Relaxed structures from a DFT study of H at the coincidence interface of Cu(111) with Ta-terminated rock-salt TaN(111)

They can include metastable forms and reference structures, such as a clean host or a free molecule. Learned potentials proposed many of the starting structures, and made any amorphous part.

A slab (Cu91HN27Ta36), relaxed in r2SCAN with the first 31 atoms held:
155
Lattice="8.849 2.1896 0 -6.3207 6.5687 0 0 0 35.55" pbc="T T F"
N 3.069 7.155 13.028
N 7.215 2.768 13.059
N 2.068 4.055 13.083
N 5.17 4.877 13.058
N -0.067 6.263 13.091
N 1.239 1.227 13.166
N 4.241 1.917 13.184
N -0.879 3.367 13.219
N -2.952 5.534 13.167
Ta 1.726 5.855 14.301
Ta -3.363 7.284 14.332
Ta 0.859 2.966 14.448
Ta 3.802 3.659 14.387
Ta -1.238 5.134 14.439
Ta 4.595 6.515 14.43
Ta -0.328 8.025 14.405
Ta 2.549 8.716 14.428
Ta 6.714 4.328 14.551
Cu 2.815 2.217 16.544
Cu 1.881 4.418 16.527
Cu 0.386 6.465 16.525
Cu 2.893 6.743 16.546
Cu 5.226 2.514 16.648
Cu 4.375 4.782 16.629
Cu -4.516 6.466 16.57
Cu -1.986 6.762 16.557
Cu 0.352 1.827 16.685
Cu 7.64 2.165 16.657
Cu -0.539 4.129 16.67
Cu -2.955 4.54 16.66
Cu -2.065 2.259 17.023
Ta -1.972 2.308 6.516
Ta 0.163 0.094 6.564
Ta 3.096 0.856 6.596
Ta 5.984 1.533 6.605
Ta 0.989 3.022 6.598
Ta 3.886 3.721 6.607
Ta -4.099 4.519 6.564
Ta -1.142 5.234 6.598
Ta 1.825 5.958 6.772
N -0.331 1.806 7.837
N 5.633 3.295 7.778
N -2.409 3.966 7.844
N 0.339 4.53 7.947
N 3.698 5.441 7.871
N -4.489 6.206 7.859
N 1.381 7.847 7.859
N 2.627 2.465 7.966
N -1.631 6.894 7.967
Ta 2.208 4.315 8.973
Ta 0.202 6.406 8.977
Ta 3.05 7.137 9.139
Ta 1.234 1.208 9.244
Ta 4.443 2.147 9.249
Ta 7.237 2.853 9.247
Ta 5.263 4.907 9.248
Ta -0.885 3.35 9.287
Ta -2.942 5.56 9.255
N 3.082 0.85 10.245
N 1.027 3.057 10.322
N -1.098 5.265 10.32
N 3.733 3.795 10.463
N 1.742 5.876 10.494
N -0.266 7.944 10.477
N 4.604 6.54 10.611
N 2.518 8.708 10.621
N 6.735 4.345 10.8
Ta 5.391 3.071 11.746
Ta -4.461 6.226 11.729
Ta -0.267 1.833 11.766
Ta 2.562 2.366 11.754
Ta -2.373 4.015 11.764
Ta 0.362 4.545 11.762
Ta -1.741 6.815 11.754
Ta 3.384 5.316 11.922
Ta 1.241 7.537 11.935
Cu 1.717 5.873 18.647
Cu 1.74 1.467 18.727
Cu 4.214 1.505 18.719
Cu 3.03 3.704 18.65
Cu -0.815 5.833 18.66
Cu -3.315 5.91 18.728
Cu 4.268 5.974 18.726
Cu 0.357 8.031 18.74
Cu 2.94 8.098 18.664
Cu 0.534 3.617 18.752
Cu -0.81 1.449 18.879
Cu -2.035 3.727 18.881
Cu 5.469 3.708 18.862
Cu 2.981 5.143 20.746
Cu 0.477 0.752 20.833
Cu 2.983 0.764 20.816
Cu 1.741 2.944 20.803
Cu 4.225 2.942 20.826
Cu 0.453 5.143 20.757
Cu -4.607 5.163 20.792
Cu -2.075 5.171 20.839
Cu -0.83 7.317 20.799
Cu 1.716 7.33 20.753
Cu 6.763 2.936 20.858
Cu -0.792 2.954 20.861
Cu 5.499 5.159 20.854
Cu 1.712 4.409 22.841
Cu 0.452 6.597 22.842
Cu 2.978 6.591 22.837
Cu -2.078 2.216 22.902
Cu 0.459 2.211 22.887
Cu 2.976 2.209 22.893
Cu 5.497 2.212 22.884
Cu 8.043 2.207 22.874
Cu -3.343 4.414 22.886
Cu -0.81 4.416 22.881
Cu 4.232 4.404 22.874
Cu -4.598 6.594 22.892
Cu -2.083 6.603 22.897
Cu -0.814 1.478 24.947
Cu -2.079 3.68 24.948
Cu 0.449 3.674 24.93
Cu 2.968 3.675 24.93
Cu 5.496 3.676 24.945
Cu -0.815 5.872 24.933
Cu 1.711 5.865 24.912
Cu 4.238 5.867 24.928
Cu 2.98 8.047 24.93
Cu 0.446 8.053 24.928
Cu 1.711 1.489 24.962
Cu 4.244 1.485 24.965
Cu -3.349 5.862 24.964
Cu 0.447 0.741 26.996
Cu 2.972 0.748 27.004
Cu -0.816 2.935 26.993
Cu 4.228 2.94 26.996
Cu 6.759 2.937 26.993
Cu 1.707 2.959 27.022
Cu -4.631 5.116 27.024
Cu -2.079 5.133 26.998
Cu 0.445 5.128 26.978
Cu 2.971 5.129 26.978
Cu 5.499 5.133 26.994
Cu -0.8 7.308 27.024
Cu 1.707 7.317 26.978
Cu -2.086 2.205 29.035
Cu 0.446 2.208 29.036
Cu 2.971 2.205 29.041
Cu 5.501 2.202 29.037
Cu 8.028 2.226 29.021
Cu -3.354 4.397 29.037
Cu -0.839 4.385 29.022
Cu 4.253 4.384 29.022
Cu -4.613 6.585 29.042
Cu -2.084 6.585 29.041
Cu 1.708 4.399 29.085
Cu 0.448 6.581 29.086
Cu 2.966 6.582 29.085
H 1.705 5.852 30.02

A slab (Cu91HN27Ta36), relaxed in r2SCAN with the first 31 atoms held:
155
Lattice="8.849 2.1896 0 -6.3207 6.5687 0 0 0 35.55" pbc="T T F"
N 3.069 7.155 13.028
N 7.215 2.768 13.059
N 2.068 4.055 13.083
N 5.17 4.877 13.058
N -0.067 6.263 13.091
N 1.239 1.227 13.166
N 4.241 1.917 13.184
N -0.879 3.367 13.219
N -2.952 5.534 13.167
Ta 1.726 5.855 14.301
Ta -3.363 7.284 14.332
Ta 0.859 2.966 14.448
Ta 3.802 3.659 14.387
Ta -1.238 5.134 14.439
Ta 4.595 6.515 14.43
Ta -0.328 8.025 14.405
Ta 2.549 8.716 14.428
Ta 6.714 4.328 14.551
Cu 2.815 2.217 16.544
Cu 1.881 4.418 16.527
Cu 0.386 6.465 16.525
Cu 2.893 6.743 16.546
Cu 5.226 2.514 16.648
Cu 4.375 4.782 16.629
Cu -4.516 6.466 16.57
Cu -1.986 6.762 16.557
Cu 0.352 1.827 16.685
Cu 7.64 2.165 16.657
Cu -0.539 4.129 16.67
Cu -2.955 4.54 16.66
Cu -2.065 2.259 17.023
Ta -1.969 2.31 6.514
Ta 0.164 0.097 6.559
Ta 3.1 0.858 6.596
Ta 5.987 1.536 6.605
Ta 0.991 3.024 6.597
Ta 3.889 3.723 6.606
Ta -4.095 4.52 6.56
Ta -1.14 5.235 6.598
Ta 1.827 5.96 6.769
N -0.328 1.807 7.836
N 5.637 3.298 7.776
N -2.408 3.968 7.843
N 0.341 4.532 7.948
N 3.697 5.447 7.868
N -4.488 6.207 7.854
N 1.387 7.846 7.858
N 2.627 2.467 7.966
N -1.629 6.893 7.968
Ta 2.21 4.317 8.973
Ta 0.205 6.408 8.977
Ta 3.054 7.14 9.145
Ta 1.236 1.204 9.243
Ta 4.444 2.148 9.245
Ta 7.239 2.853 9.246
Ta 5.262 4.908 9.246
Ta -0.884 3.35 9.286
Ta -2.945 5.561 9.253
N 3.085 0.852 10.246
N 1.027 3.056 10.319
N -1.099 5.266 10.318
N 3.734 3.794 10.463
N 1.742 5.875 10.495
N -0.267 7.945 10.476
N 4.606 6.539 10.616
N 2.517 8.71 10.625
N 6.735 4.346 10.798
Ta 5.392 3.072 11.746
Ta -4.461 6.226 11.729
Ta -0.267 1.835 11.767
Ta 2.562 2.367 11.754
Ta -2.372 4.015 11.764
Ta 0.362 4.545 11.761
Ta -1.74 6.815 11.755
Ta 3.384 5.316 11.921
Ta 1.241 7.537 11.933
Cu 3.031 3.704 18.649
Cu 1.718 5.873 18.646
Cu 1.74 1.468 18.729
Cu 4.214 1.505 18.719
Cu 0.535 3.618 18.749
Cu -0.813 5.833 18.664
Cu -3.315 5.91 18.726
Cu 4.267 5.973 18.726
Cu 0.358 8.03 18.739
Cu 2.94 8.098 18.664
Cu -0.809 1.45 18.879
Cu -2.034 3.727 18.881
Cu 5.469 3.708 18.862
Cu 2.98 5.141 20.747
Cu 0.478 0.753 20.833
Cu 2.985 0.764 20.817
Cu 1.741 2.948 20.801
Cu 4.225 2.943 20.827
Cu 0.456 5.142 20.759
Cu -4.607 5.162 20.789
Cu -2.076 5.169 20.838
Cu -0.828 7.317 20.797
Cu 1.717 7.328 20.755
Cu 6.763 2.934 20.853
Cu -0.789 2.955 20.861
Cu 5.499 5.16 20.854
Cu 0.453 6.594 22.843
Cu 2.98 6.589 22.839
Cu -2.077 2.215 22.894
Cu 0.462 2.213 22.888
Cu 2.974 2.212 22.89
Cu 5.5 2.211 22.882
Cu 8.043 2.205 22.87
Cu -3.344 4.413 22.887
Cu -0.808 4.416 22.881
Cu 1.713 4.408 22.852
Cu 4.231 4.406 22.873
Cu -4.598 6.59 22.888
Cu -2.078 6.602 22.893
Cu -0.81 1.481 24.936
Cu -2.078 3.676 24.943
Cu 0.446 3.675 24.937
Cu 2.973 3.674 24.939
Cu 5.496 3.679 24.935
Cu -0.812 5.871 24.942
Cu 1.713 5.869 24.921
Cu 4.241 5.865 24.937
Cu 0.447 8.047 24.923
Cu 2.977 8.047 24.931
Cu 1.711 1.48 24.955
Cu 4.24 1.488 24.951
Cu -3.341 5.865 24.954
Cu 0.435 0.742 27.011
Cu 2.975 0.748 27.003
Cu -0.826 2.928 27.005
Cu 1.709 2.938 26.992
Cu 4.247 2.938 27.011
Cu 6.764 2.938 26.957
Cu -4.612 5.127 26.994
Cu -2.079 5.129 26.996
Cu 0.447 5.128 26.984
Cu 2.971 5.13 26.984
Cu 5.507 5.121 27.008
Cu -0.813 7.329 27.01
Cu 1.705 7.328 27
Cu 0.468 2.216 29.032
Cu 2.98 2.204 29.037
Cu -3.344 4.396 29.032
Cu -0.823 4.39 29.03
Cu 1.708 4.396 29.031
Cu 4.213 4.414 29.031
Cu -4.613 6.581 29.036
Cu -2.083 6.588 29.036
Cu 0.444 6.559 29.029
Cu 2.97 6.593 29.029
Cu -2.084 2.197 29.081
Cu 5.509 2.212 29.082
Cu 8.02 2.21 29.08
H 6.767 2.936 30.026

A slab (Cu91HN27Ta36), relaxed in r2SCAN with the first 31 atoms held:
155
Lattice="8.849 2.1896 0 -6.3207 6.5687 0 0 0 35.55" pbc="T T F"
N 3.069 7.155 13.028
N 7.215 2.768 13.059
N 2.068 4.055 13.083
N 5.17 4.877 13.058
N -0.067 6.263 13.091
N 1.239 1.227 13.166
N 4.241 1.917 13.184
N -0.879 3.367 13.219
N -2.952 5.534 13.167
Ta 1.726 5.855 14.301
Ta -3.363 7.284 14.332
Ta 0.859 2.966 14.448
Ta 3.802 3.659 14.387
Ta -1.238 5.134 14.439
Ta 4.595 6.515 14.43
Ta -0.328 8.025 14.405
Ta 2.549 8.716 14.428
Ta 6.714 4.328 14.551
Cu 2.815 2.217 16.544
Cu 1.881 4.418 16.527
Cu 0.386 6.465 16.525
Cu 2.893 6.743 16.546
Cu 5.226 2.514 16.648
Cu 4.375 4.782 16.629
Cu -4.516 6.466 16.57
Cu -1.986 6.762 16.557
Cu 0.352 1.827 16.685
Cu 7.64 2.165 16.657
Cu -0.539 4.129 16.67
Cu -2.955 4.54 16.66
Cu -2.065 2.259 17.023
H -0.694 3.533 5.614
Ta -2.005 2.277 6.489
Ta 0.157 0.085 6.567
Ta 3.098 0.857 6.586
Ta 5.992 1.545 6.593
Ta 1.015 3.024 6.593
Ta 3.897 3.728 6.595
Ta -4.109 4.514 6.568
Ta -1.14 5.261 6.594
Ta 1.826 5.96 6.763
N -0.334 1.817 7.816
N 5.623 3.286 7.799
N -2.399 3.963 7.823
N 0.331 4.523 7.941
N 3.693 5.434 7.875
N -4.482 6.212 7.85
N 1.373 7.842 7.864
N 2.643 2.466 7.962
N -1.629 6.91 7.963
Ta 2.199 4.319 8.974
Ta 0.206 6.397 8.977
Ta 3.055 7.142 9.146
Ta 1.224 1.2 9.233
Ta -2.949 5.55 9.244
Ta 4.438 2.143 9.264
Ta 7.251 2.856 9.251
Ta -0.888 3.346 9.281
Ta 5.266 4.921 9.251
N 3.076 0.844 10.236
N 1.025 3.049 10.315
N -1.105 5.264 10.313
N 3.734 3.803 10.458
N 1.743 5.876 10.497
N -0.258 7.944 10.471
N 4.604 6.545 10.622
N 2.522 8.709 10.631
N 6.735 4.345 10.802
Ta 2.564 2.369 11.749
Ta 5.388 3.067 11.742
Ta -4.456 6.231 11.733
Ta -1.737 6.818 11.749
Ta -0.266 1.836 11.771
Ta -2.371 4.016 11.767
Ta 0.36 4.543 11.754
Ta 3.384 5.315 11.925
Ta 1.241 7.536 11.937
Cu 1.716 5.871 18.647
Cu 1.74 1.466 18.728
Cu 4.213 1.503 18.72
Cu 3.029 3.703 18.651
Cu -0.815 5.831 18.662
Cu -3.316 5.909 18.73
Cu 4.266 5.971 18.726
Cu 0.357 8.03 18.738
Cu 2.94 8.096 18.665
Cu 0.533 3.616 18.751
Cu -0.811 1.448 18.879
Cu -2.035 3.725 18.882
Cu 5.469 3.707 18.862
Cu 2.979 5.141 20.748
Cu 0.475 0.751 20.834
Cu 2.982 0.762 20.819
Cu 1.739 2.944 20.802
Cu 4.225 2.94 20.827
Cu 0.453 5.141 20.76
Cu -4.609 5.159 20.791
Cu -2.076 5.168 20.84
Cu -0.828 7.316 20.797
Cu 1.715 7.327 20.755
Cu 6.761 2.933 20.858
Cu -0.792 2.952 20.861
Cu 5.497 5.157 20.854
Cu 1.711 4.406 22.846
Cu 0.451 6.594 22.846
Cu 2.976 6.588 22.84
Cu -2.079 2.213 22.9
Cu 0.457 2.21 22.89
Cu 2.973 2.211 22.89
Cu 5.498 2.209 22.886
Cu 8.041 2.204 22.875
Cu -3.346 4.41 22.887
Cu -0.811 4.413 22.882
Cu 4.23 4.403 22.875
Cu -4.602 6.588 22.888
Cu -2.079 6.601 22.893
Cu -0.817 1.478 24.946
Cu -2.081 3.676 24.947
Cu 0.447 3.674 24.935
Cu 2.968 3.675 24.936
Cu 5.497 3.674 24.945
Cu -0.814 5.867 24.938
Cu 1.71 5.863 24.918
Cu 4.236 5.863 24.933
Cu 2.975 8.045 24.935
Cu 0.446 8.051 24.934
Cu 1.71 1.48 24.951
Cu 4.236 1.486 24.954
Cu -3.344 5.863 24.953
Cu 0.443 0.741 27
Cu 2.971 0.745 27.008
Cu -0.82 2.934 26.997
Cu 1.705 2.935 26.999
Cu 4.23 2.938 27.001
Cu 6.761 2.935 26.997
Cu -4.614 5.123 27
Cu -2.081 5.127 27.002
Cu 0.445 5.126 26.991
Cu 2.968 5.126 26.991
Cu 5.498 5.127 26.997
Cu -0.82 7.316 27
Cu 1.706 7.313 26.991
Cu -2.087 2.203 29.038
Cu 0.441 2.201 29.04
Cu 2.969 2.203 29.044
Cu 5.498 2.204 29.04
Cu 8.026 2.201 29.038
Cu -3.349 4.393 29.041
Cu -0.82 4.392 29.039
Cu 1.706 4.392 29.037
Cu 4.234 4.394 29.039
Cu -4.614 6.58 29.045
Cu -2.084 6.582 29.044
Cu 0.444 6.581 29.037
Cu 2.97 6.581 29.036

A slab (Cu91HN27Ta36), relaxed in r2SCAN with the first 31 atoms held:
155
Lattice="8.849 2.1896 0 -6.3207 6.5687 0 0 0 35.55" pbc="T T F"
N 3.069 7.155 13.028
N 7.215 2.768 13.059
N 2.068 4.055 13.083
N 5.17 4.877 13.058
N -0.067 6.263 13.091
N 1.239 1.227 13.166
N 4.241 1.917 13.184
N -0.879 3.367 13.219
N -2.952 5.534 13.167
Ta 1.726 5.855 14.301
Ta -3.363 7.284 14.332
Ta 0.859 2.966 14.448
Ta 3.802 3.659 14.387
Ta -1.238 5.134 14.439
Ta 4.595 6.515 14.43
Ta -0.328 8.025 14.405
Ta 2.549 8.716 14.428
Ta 6.714 4.328 14.551
Cu 2.815 2.217 16.544
Cu 1.881 4.418 16.527
Cu 0.386 6.465 16.525
Cu 2.893 6.743 16.546
Cu 5.226 2.514 16.648
Cu 4.375 4.782 16.629
Cu -4.516 6.466 16.57
Cu -1.986 6.762 16.557
Cu 0.352 1.827 16.685
Cu 7.64 2.165 16.657
Cu -0.539 4.129 16.67
Cu -2.955 4.54 16.66
Cu -2.065 2.259 17.023
H 1.449 1.347 5.597
Ta 0.146 0.095 6.508
Ta -1.966 2.318 6.508
Ta -4.069 4.513 6.531
Ta 3.146 0.863 6.573
Ta 6.013 1.56 6.599
Ta 1.005 3.061 6.586
Ta 3.922 3.744 6.61
Ta -1.124 5.24 6.588
Ta 1.849 5.972 6.753
N -0.293 1.807 7.809
N 5.656 3.301 7.779
N -2.395 3.982 7.829
N -4.487 6.232 7.801
N 0.352 4.548 7.949
N 3.686 5.491 7.856
N 1.427 7.829 7.862
N 2.623 2.466 7.952
N -1.607 6.89 7.965
Ta 2.229 4.319 8.973
Ta 0.22 6.413 8.969
Ta 1.23 1.176 9.235
Ta 4.446 2.15 9.249
Ta 7.267 2.853 9.241
Ta 5.26 4.928 9.234
Ta -2.972 5.563 9.227
Ta 3.1 7.175 9.192
Ta -0.875 3.349 9.274
N 3.089 0.854 10.234
N 1.035 3.048 10.302
N -1.11 5.266 10.296
N 3.74 3.803 10.463
N 1.747 5.878 10.498
N -0.257 7.951 10.466
N 4.63 6.529 10.652
N 2.511 8.724 10.665
N 6.729 4.35 10.787
Ta 2.562 2.372 11.748
Ta 5.392 3.069 11.742
Ta -4.455 6.228 11.73
Ta -1.732 6.815 11.746
Ta -0.27 1.849 11.772
Ta -2.352 4.019 11.769
Ta 0.361 4.543 11.75
Ta 3.379 5.316 11.928
Ta 1.239 7.533 11.935
Cu 1.717 5.872 18.647
Cu 1.74 1.467 18.728
Cu 4.214 1.504 18.72
Cu 3.03 3.704 18.651
Cu -0.814 5.832 18.661
Cu -3.315 5.91 18.729
Cu 4.267 5.972 18.725
Cu 0.358 8.03 18.738
Cu 2.94 8.097 18.665
Cu 0.534 3.617 18.751
Cu -0.81 1.448 18.878
Cu -2.034 3.726 18.881
Cu 5.47 3.707 18.862
Cu 2.98 5.143 20.748
Cu 0.477 0.754 20.833
Cu 2.984 0.765 20.818
Cu 1.741 2.946 20.801
Cu 4.226 2.942 20.826
Cu 0.454 5.143 20.759
Cu -4.607 5.162 20.791
Cu -2.075 5.17 20.839
Cu -0.827 7.318 20.797
Cu 1.716 7.33 20.754
Cu 6.763 2.935 20.857
Cu -0.791 2.954 20.86
Cu 5.499 5.16 20.854
Cu 1.713 4.41 22.845
Cu 0.453 6.598 22.846
Cu 2.978 6.592 22.839
Cu -2.077 2.216 22.899
Cu 0.459 2.214 22.889
Cu 2.975 2.214 22.889
Cu 5.5 2.212 22.885
Cu 8.043 2.207 22.874
Cu -3.344 4.414 22.887
Cu -0.809 4.416 22.881
Cu 4.232 4.406 22.874
Cu -4.6 6.591 22.887
Cu -2.078 6.604 22.892
Cu -0.815 1.483 24.945
Cu -2.079 3.681 24.946
Cu 0.45 3.679 24.934
Cu 2.97 3.68 24.935
Cu 5.5 3.679 24.944
Cu -0.812 5.872 24.936
Cu 1.712 5.868 24.917
Cu 4.238 5.868 24.932
Cu 2.978 8.05 24.934
Cu 0.448 8.056 24.933
Cu 1.712 1.485 24.95
Cu 4.239 1.491 24.953
Cu -3.341 5.868 24.951
Cu 0.446 0.747 26.999
Cu 2.974 0.751 27.007
Cu -0.817 2.94 26.995
Cu 1.708 2.941 26.997
Cu 4.233 2.943 27
Cu 6.764 2.941 26.995
Cu -4.611 5.129 26.998
Cu -2.079 5.133 27
Cu 0.448 5.132 26.989
Cu 2.971 5.132 26.989
Cu 5.501 5.133 26.996
Cu -0.817 7.322 26.998
Cu 1.709 7.319 26.989
Cu -2.084 2.209 29.036
Cu 0.445 2.207 29.038
Cu 2.972 2.209 29.043
Cu 5.501 2.21 29.038
Cu 8.029 2.207 29.036
Cu -3.346 4.399 29.039
Cu -0.816 4.398 29.037
Cu 1.709 4.398 29.035
Cu 4.237 4.4 29.038
Cu -4.611 6.586 29.043
Cu -2.081 6.589 29.043
Cu 0.447 6.587 29.035
Cu 2.973 6.587 29.035
